Relaxed surfaces of V4GaN2 (Cmcm)

Miller indices refer to the conventional cell with roughly a = 3.0 Å, b = 10.0 Å, c = 10.3 Å. A slab's termination, or an adsorbate's site, needn't be the most stable one. Unless it was free, the lattice is the bulk crystal's, which may come from another functional.

A (001) slab (8 Ga, 16 N and 32 V atoms), relaxed in r2SCAN with the first 28 atoms held:
56
Lattice="2.9978 0 0 0 10.0121 0 0 0 33.578" pbc="T T F"
V 0 2.585 12.409
V 1.499 7.591 12.409
N 1.499 1.347 12.875
N 0 6.353 12.875
V 0 0 13.475
V 1.499 5.006 13.475
N 0 3.659 14.076
N 1.499 8.665 14.076
V 1.499 2.422 14.542
V 0 7.428 14.542
Ga 0 1.019 16.04
V 0 3.993 16.04
Ga 1.499 6.026 16.04
V 1.499 8.999 16.04
V 1.499 2.422 17.538
V 0 7.428 17.538
N 0 3.659 18.004
N 1.499 8.665 18.004
V 0 0 18.604
V 1.499 5.006 18.604
N 1.499 1.347 19.205
N 0 6.353 19.205
V 0 2.585 19.671
V 1.499 7.591 19.671
V 1.499 1.013 21.169
Ga 1.499 3.987 21.169
V 0 6.019 21.169
Ga 0 8.993 21.169
V 1.499 2.557 7.31
V 0 7.563 7.31
N 0 3.736 7.678
N 1.499 8.742 7.678
V 1.499 4.94 8.494
V 0 9.946 8.494
N 1.499 1.356 8.857
N 0 6.362 8.857
V 0 2.605 9.411
V 1.499 7.611 9.411
V 1.499 1.049 10.88
Ga 1.499 3.992 10.927
V 0 6.055 10.88
Ga 0 8.998 10.927
V 0 2.586 22.672
V 1.499 7.592 22.672
N 1.499 1.362 23.15
N 0 6.368 23.15
V 0 0.028 23.702
V 1.499 5.034 23.702
N 0 3.654 24.295
N 1.499 8.66 24.295
V 1.499 2.397 24.845
V 0 7.403 24.845
V 0 4.314 26.087
V 1.499 9.32 26.087
Ga 0 1.3 26.633
Ga 1.499 6.306 26.633

A (011) slab (8 Ga, 16 N and 32 V atoms, net moment 3.2 μB), relaxed in r2SCAN with the first 22 atoms held:
56
Lattice="2.9978 0 0 0 14.3342 0 0 0 29.0067" pbc="T T F"
V 0 3.671 11.967
V 1.499 10.838 11.967
N 0 12.208 12.512
Ga 0 1.123 13.029
V 1.499 6.125 12.955
V 0 8.295 13.034
V 1.499 13.406 13.072
N 1.499 4.182 13.35
N 0 6.656 14.167
V 0 11.766 14.445
V 1.499 2.543 14.483
Ga 1.499 9.714 14.488
V 0 4.713 14.562
N 1.499 12.964 15.005
V 0 0 15.55
V 1.499 7.167 15.55
N 1.499 1.37 16.094
V 0 9.622 16.538
Ga 1.499 4.62 16.611
V 1.499 11.792 16.616
V 0 2.568 16.654
N 0 7.678 16.933
Ga 1.499 2.671 7.212
V 0 4.785 7.498
N 1.499 6.008 7.79
V 1.499 0.203 8.618
V 0 7.191 8.607
N 1.499 8.615 8.886
Ga 1.499 11.915 9.207
V 0 2.603 9.354
V 0 9.768 9.407
V 1.499 4.828 9.493
N 0 0.66 9.829
N 1.499 3.148 10.577
V 1.499 8.249 10.88
V 0 13.297 10.864
V 1.499 1.217 11.02
Ga 0 6.214 10.968
N 0 9.501 11.361
N 1.499 10.158 17.741
V 1.499 0.96 18.031
Ga 0 13.239 18.026
V 0 6.02 18.092
V 1.499 8.233 18.165
N 0 2.117 18.615
V 1.499 3.519 19.005
V 0 10.717 19.088
N 0 4.692 19.757
V 1.499 5.889 20.063
V 1.499 13.232 20.087
V 0 0.99 20.237
Ga 0 7.984 20.298
N 1.499 11.3 20.448
N 0 13.711 21.241
V 1.499 9.674 21.491
V 0 11.823 21.648

A (023) slab (16 Ga, 32 N and 64 V atoms), relaxed in r2SCAN:
112
Lattice="2.9978 0 0 0 36.3743 0 0 0 25.8542" pbc="T T F"
V 0 2.917 7.586
V 0 7.536 7.565
V 1.499 25.708 7.618
V 1.499 5.467 7.799
V 0 23.608 7.855
V 0 11.497 8.286
N 1.499 12.728 8.336
V 1.499 29.674 8.29
N 0 30.913 8.347
Ga 1.499 9.404 8.386
Ga 0 27.594 8.405
Ga 0 0.502 8.545
N 1.499 3.632 8.629
Ga 1.499 18.718 8.675
N 0 21.886 8.692
N 0 6.182 8.927
V 0 14.015 8.939
N 1.499 15.445 8.908
N 0 33.635 8.932
N 1.499 24.329 8.959
V 1.499 32.197 8.95
V 0 16.67 9.204
V 1.499 34.854 9.213
V 0 4.396 9.707
V 1.499 22.529 9.704
V 1.499 2.138 9.945
V 0 20.379 9.895
V 1.499 7.017 10.152
V 1.499 11.848 10.23
V 0 25.162 10.193
V 0 30.017 10.232
V 0 9.609 10.522
V 1.499 27.778 10.541
V 1.499 15.425 10.945
V 0 33.601 10.963
N 0 16.77 11.131
N 1.499 34.949 11.147
N 0 7.794 11.354
N 1.499 25.96 11.369
V 0 0.013 11.499
Ga 0 13.464 11.47
V 1.499 18.194 11.501
Ga 1.499 31.636 11.48
N 1.499 10.412 11.611
N 0 28.587 11.624
Ga 1.499 4.755 11.72
N 0 19.634 11.728
Ga 0 22.921 11.739
N 1.499 1.43 11.777
V 0 2.712 12.07
V 1.499 20.883 12.108
V 1.499 8.6 12.371
V 0 26.773 12.384
V 0 6.448 12.869
V 0 11.17 12.921
V 1.499 24.614 12.878
V 1.499 29.339 12.931
V 0 15.894 12.975
V 1.499 34.06 12.983
V 1.499 13.735 13.468
V 0 31.908 13.481
V 0 19.627 13.744
V 1.499 1.423 13.782
N 0 2.704 14.075
Ga 1.499 17.589 14.112
N 1.499 20.875 14.124
Ga 0 35.753 14.132
N 1.499 11.921 14.228
N 0 30.097 14.242
V 1.499 4.121 14.353
Ga 0 8.873 14.372
V 0 22.316 14.351
Ga 1.499 27.045 14.382
N 0 14.548 14.482
N 1.499 32.714 14.498
N 0 5.559 14.706
N 1.499 23.739 14.722
V 1.499 6.908 14.89
V 0 25.085 14.908
V 0 12.731 15.311
V 1.499 30.899 15.33
V 1.499 10.491 15.62
V 0 28.661 15.623
V 1.499 15.347 15.659
V 0 33.491 15.701
V 0 1.996 15.907
V 1.499 20.131 15.958
V 0 17.981 16.148
V 1.499 36.112 16.145
V 0 5.655 16.639
V 1.499 23.839 16.648
N 1.499 6.873 16.92
V 0 8.312 16.902
N 0 16.18 16.89
N 0 25.064 16.945
V 1.499 26.494 16.913
N 1.499 34.326 16.925
N 0 0.502 17.223
N 1.499 18.624 17.16
Ga 0 21.791 17.177
Ga 1.499 3.632 17.307
Ga 1.499 12.914 17.449
N 1.499 9.596 17.505
N 0 27.781 17.516
Ga 0 31.105 17.466
V 0 10.834 17.562
V 1.499 29.012 17.566
V 1.499 16.9 17.995
V 0 35.041 18.053
V 0 14.801 18.234
V 1.499 1.217 18.266
V 1.499 32.972 18.288

A (021) slab (12 Ga, 24 N and 48 V atoms), relaxed in r2SCAN with the first 34 atoms held:
84
Lattice="2.9978 0 0 0 22.8288 0 0 0 28.4739" pbc="T T F"
Ga 1.499 5.166 11.779
Ga 0 16.58 11.779
V 1.499 2.414 11.987
V 0 13.828 11.987
Ga 0 11.076 12.196
Ga 1.499 22.491 12.196
V 0 7.127 12.382
V 1.499 18.541 12.382
N 1.499 8.089 13.29
N 0 19.503 13.29
N 0 2.465 13.461
N 1.499 13.88 13.461
V 0 4.434 13.696
V 1.499 15.849 13.696
V 0 0.553 14.022
V 1.499 11.968 14.022
V 0 9.219 14.237
V 1.499 20.633 14.237
V 1.499 6.47 14.451
V 0 17.884 14.451
V 1.499 2.589 14.778
V 0 14.003 14.778
N 1.499 4.558 15.013
N 0 15.972 15.013
N 1.499 10.349 15.184
N 0 21.763 15.184
V 0 11.311 16.092
V 1.499 22.725 16.092
Ga 0 7.361 16.278
Ga 1.499 18.776 16.278
V 0 4.609 16.486
V 1.499 16.024 16.486
Ga 0 1.858 16.695
Ga 1.499 13.272 16.695
Ga 0 3.012 7.158
Ga 1.499 14.427 7.158
V 0 0.285 7.688
V 1.499 11.699 7.688
V 1.499 4.943 8.081
V 0 16.358 8.081
N 0 6.004 8.738
N 1.499 17.418 8.738
N 1.499 0.227 8.99
N 0 11.641 8.99
V 1.499 2.231 9.17
V 0 13.646 9.17
V 0 9.75 9.508
V 1.499 21.164 9.508
V 1.499 6.91 9.821
V 0 18.325 9.821
V 0 4.306 9.954
V 1.499 15.72 9.954
V 0 0.412 10.304
V 1.499 11.826 10.304
N 0 2.385 10.502
N 1.499 13.799 10.502
N 0 8.152 10.639
N 1.499 19.566 10.639
V 1.499 9.097 11.56
V 0 20.511 11.56
V 1.499 9.327 16.879
V 0 20.742 16.879
N 0 10.251 17.784
N 1.499 21.665 17.784
N 1.499 4.595 18.039
N 0 16.01 18.039
V 1.499 6.584 18.167
V 0 17.999 18.167
V 0 0.023 18.607
V 1.499 2.685 18.559
V 1.499 11.438 18.607
V 0 14.099 18.559
V 0 8.581 18.92
V 1.499 19.995 18.92
V 0 4.881 19.358
N 0 6.763 19.423
V 1.499 16.295 19.358
N 1.499 18.177 19.423
N 1.499 0.901 19.694
N 0 12.315 19.694
V 0 1.932 20.393
V 1.499 13.346 20.393
Ga 1.499 3.834 21.211
Ga 0 15.249 21.211

A (110) slab (16 Ga, 32 N and 64 V atoms), relaxed in r2SCAN:
112
Lattice="10.2581 0 0 0 10.4513 0 0 0 25.4664" pbc="T T F"
N 5.747 3.545 7.493
N 9.641 3.545 7.493
V 7.694 3.807 7.487
N 5.747 8.771 7.493
N 9.641 8.771 7.493
V 7.694 9.033 7.487
V 0.998 2.591 7.733
V 4.131 2.591 7.733
V 0.998 7.817 7.733
V 4.131 7.817 7.733
Ga 7.694 1.006 7.907
Ga 7.694 6.231 7.907
Ga 2.565 4.541 8.063
Ga 2.565 9.766 8.063
V 5.247 5.136 8.599
V 10.14 5.136 8.599
V 5.247 10.362 8.599
V 10.14 10.362 8.599
V 6.218 2.661 9.204
V 9.169 2.661 9.204
V 6.218 7.886 9.204
V 9.169 7.886 9.204
N 0.628 1.69 9.446
N 4.501 1.69 9.446
N 0.628 6.915 9.446
N 4.501 6.915 9.446
V 2.565 1.283 9.552
V 2.565 6.509 9.552
V 7.694 4.762 10.13
V 7.694 9.987 10.13
N 5.737 4.32 10.268
N 9.65 4.32 10.268
N 5.737 9.545 10.268
N 9.65 9.545 10.268
V 1.148 3.341 10.504
V 3.981 3.341 10.504
V 1.148 8.566 10.504
V 3.981 8.566 10.504
Ga 7.694 1.842 11.068
Ga 7.694 7.068 11.068
V 5.134 0.856 11.288
V 10.253 0.856 11.288
V 5.134 6.082 11.288
V 10.253 6.082 11.288
Ga 2.565 5.114 11.6
Ga 2.565 10.339 11.6
V 6.173 3.616 12.03
V 9.214 3.616 12.03
V 6.173 8.842 12.03
V 9.214 8.842 12.03
N 0.611 2.59 12.308
N 4.518 2.59 12.308
N 0.611 7.816 12.308
N 4.518 7.816 12.308
V 2.565 2.271 12.425
V 2.565 7.497 12.425
V 7.694 0.309 13.042
V 7.694 5.534 13.042
N 5.74 5.215 13.158
N 9.647 5.215 13.158
N 5.74 10.441 13.158
N 9.647 10.441 13.158
V 1.044 4.189 13.436
V 4.085 4.189 13.436
V 1.044 9.415 13.436
V 4.085 9.415 13.436
Ga 7.694 2.692 13.867
Ga 7.694 7.917 13.867
V 0.005 1.723 14.179
V 5.124 1.723 14.179
V 0.005 6.949 14.179
V 5.124 6.949 14.179
Ga 2.565 0.738 14.398
Ga 2.565 5.963 14.398
V 6.277 4.465 14.963
V 9.11 4.465 14.963
V 6.277 9.69 14.963
V 9.11 9.69 14.963
N 0.608 3.485 15.198
N 4.521 3.485 15.198
N 0.608 8.711 15.198
N 4.521 8.711 15.198
V 2.565 3.044 15.336
V 2.565 8.269 15.336
V 7.694 1.296 15.915
V 7.694 6.522 15.915
N 5.757 0.89 16.02
N 9.63 0.89 16.02
N 5.757 6.116 16.02
N 9.63 6.116 16.02
V 1.089 5.145 16.263
V 4.04 5.145 16.263
V 1.089 10.37 16.263
V 4.04 10.37 16.263
V 0.118 2.669 16.868
V 5.011 2.669 16.868
V 0.118 7.895 16.868
V 5.011 7.895 16.868
Ga 7.694 3.265 17.403
Ga 7.694 8.49 17.403
Ga 2.565 1.574 17.559
Ga 2.565 6.8 17.559
V 6.127 5.214 17.734
V 9.26 5.214 17.734
V 6.127 10.44 17.734
V 9.26 10.44 17.734
V 2.565 3.998 17.979
N 0.618 4.26 17.973
N 4.511 4.26 17.973
V 2.565 9.223 17.979
N 0.618 9.486 17.973
N 4.511 9.486 17.973

A (010) slab (16 Ga, 32 N and 64 V atoms, net moment 6.6 μB), relaxed in r2SCAN:
112
Lattice="5.9957 0 0 0 10.2581 0 0 0 34.5842" pbc="T T F"
V 1.499 0.106 7.597
V 1.499 5.023 7.597
Ga 1.499 7.694 7.97
Ga 4.497 7.694 8.273
V 0.195 2.565 8.374
V 2.803 2.565 8.374
N 0.013 0.636 8.631
N 2.985 0.636 8.631
N 0.013 4.493 8.631
N 2.985 4.493 8.631
V 0.016 6.208 9.663
V 2.982 6.208 9.663
V 0.016 9.179 9.663
V 2.982 9.179 9.663
V 4.497 1.02 9.769
V 4.497 4.109 9.769
V 1.499 1.061 10.011
V 1.499 4.068 10.011
N 4.497 5.732 10.894
N 4.497 9.656 10.894
N 1.499 5.787 10.951
N 1.499 9.601 10.951
V 4.497 7.694 11.249
Ga 3.098 2.565 11.262
Ga 5.896 2.565 11.262
V 1.499 7.694 11.335
V 3.016 5.162 12.296
V 5.978 5.162 12.296
V 3.016 10.225 12.296
V 5.978 10.225 12.296
V 1.499 2.565 13.213
Ga 3.032 7.694 13.313
Ga 5.962 7.694 13.313
V 4.497 2.565 13.37
N 1.499 0.607 13.625
N 4.497 0.591 13.633
N 1.499 4.522 13.625
N 4.497 4.538 13.633
V 1.499 6.21 14.692
V 4.497 6.186 14.721
V 1.499 9.177 14.692
V 4.497 9.201 14.721
V 0.01 1.064 14.864
V 2.988 1.064 14.864
V 0.01 4.065 14.864
V 2.988 4.065 14.864
N 0.009 5.73 15.944
N 2.989 5.73 15.944
N 0.009 9.657 15.944
N 2.989 9.657 15.944
Ga 1.499 2.565 16.272
Ga 4.497 2.565 16.262
V 0.009 7.694 16.285
V 2.989 7.694 16.285
V 1.499 0.003 17.295
V 1.499 5.126 17.295
V 4.497 5.132 17.289
V 4.497 10.255 17.289
V 3.007 2.565 18.299
V 5.987 2.565 18.299
Ga 1.499 7.694 18.323
Ga 4.497 7.694 18.312
N 3.007 0.601 18.64
N 5.986 0.601 18.64
N 3.007 4.528 18.64
N 5.986 4.528 18.64
V 3.008 6.193 19.72
V 5.986 6.193 19.72
V 3.008 9.194 19.72
V 5.986 9.194 19.72
V 1.499 1.057 19.863
V 4.497 1.081 19.893
V 4.497 4.048 19.893
V 1.499 4.072 19.863
N 1.499 5.72 20.952
N 4.497 5.736 20.96
N 1.499 9.667 20.952
N 4.497 9.651 20.96
V 1.499 7.694 21.214
Ga 0.034 2.565 21.271
Ga 2.964 2.565 21.271
V 4.497 7.694 21.371
V 0.018 0.033 22.288
V 2.98 0.033 22.288
V 0.018 5.096 22.288
V 2.98 5.096 22.288
V 4.497 2.565 23.249
V 1.499 2.565 23.335
Ga 0.1 7.694 23.322
Ga 2.898 7.694 23.322
N 4.497 0.657 23.634
N 4.497 4.472 23.634
N 1.499 0.602 23.69
N 1.499 4.527 23.69
V 4.497 6.191 24.574
V 4.497 9.197 24.574
V 1.499 6.149 24.815
V 1.499 9.238 24.815
V 3.014 1.079 24.921
V 5.979 1.079 24.921
V 3.014 4.05 24.921
V 5.979 4.05 24.921
N 3.011 5.765 25.953
N 5.982 5.765 25.953
N 3.011 9.622 25.953
N 5.982 9.622 25.953
V 3.192 7.694 26.21
V 5.801 7.694 26.21
Ga 1.499 2.565 26.311
Ga 4.497 2.565 26.615
V 4.497 5.235 26.987
V 4.497 10.152 26.987
